Relaxed crystal structures

InAlS2 (P63mc), relaxed in r2SCAN+rVV10:
{"group": "P6_3mc", "cell": {"a": 3.705, "c": 16.025}, "sites": [["In", "2b", "1/3", "2/3", 0.3345], ["Al", "2b", "1/3", "2/3", 0.1677], ["S", "2b", "1/3", "2/3", 0.9149], ["S", "2b", "1/3", "2/3", 0.6086]]}

TlInS2 (I-42d), relaxed in r2SCAN+rVV10:
{"group": "I-42d", "cell": {"a": 7.276, "c": 8.294}, "sites": [["Tl", "4a", 0, 0, 0], ["In", "4b", 0, 0, 0.5], ["S", "8d", 0.3207, 0.25, 0.125]]}

TlInS2 (P212121), relaxed in r2SCAN+rVV10:
{"group": "P2_12_12_1", "cell": {"a": 7.089, "b": 7.145, "c": 8.545}, "sites": [["Tl", "4a", 0.0303, 0.2026, 0.4089], ["In", "4a", 0.0273, 0.719, 0.62], ["S", "4a", 0.1798, 0.4645, 0.7683], ["S", "4a", 0.1852, 0.0865, 0.0784]]}

KInS2 (P212121), relaxed in r2SCAN+rVV10:
{"group": "P2_12_12_1", "cell": {"a": 7.112, "b": 7.064, "c": 8.806}, "sites": [["K", "4a", 0.0053, 0.1864, 0.3775], ["In", "4a", 0.0284, 0.7425, 0.6248], ["S", "4a", 0.172, 0.5153, 0.801], ["S", "4a", 0.1895, 0.0734, 0.0442]]}

TlInS2 (C2/c), relaxed in r2SCAN+rVV10:
{"group": "C2/c", "cell": {"a": 10.95, "b": 10.943, "c": 15.078, "beta": 107.14}, "sites": [["Tl", "8f", 0.0676, 0.2351, 0.3817], ["Tl", "8f", 0.1907, 0.4868, 0.122], ["In", "8f", 0.0863, 0.1537, 0.6522], ["In", "8f", 0.1648, 0.399, 0.8574], ["S", "4e", 0, 0.4697, 0.25], ["S", "4e", 0, 0.9832, 0.25], ["S", "8f", 0.0599, 0.2922, 0.9577], ["S", "8f", 0.1881, 0.0498, 0.5477], ["S", "8f", 0.2365, 0.2311, 0.2355]]}
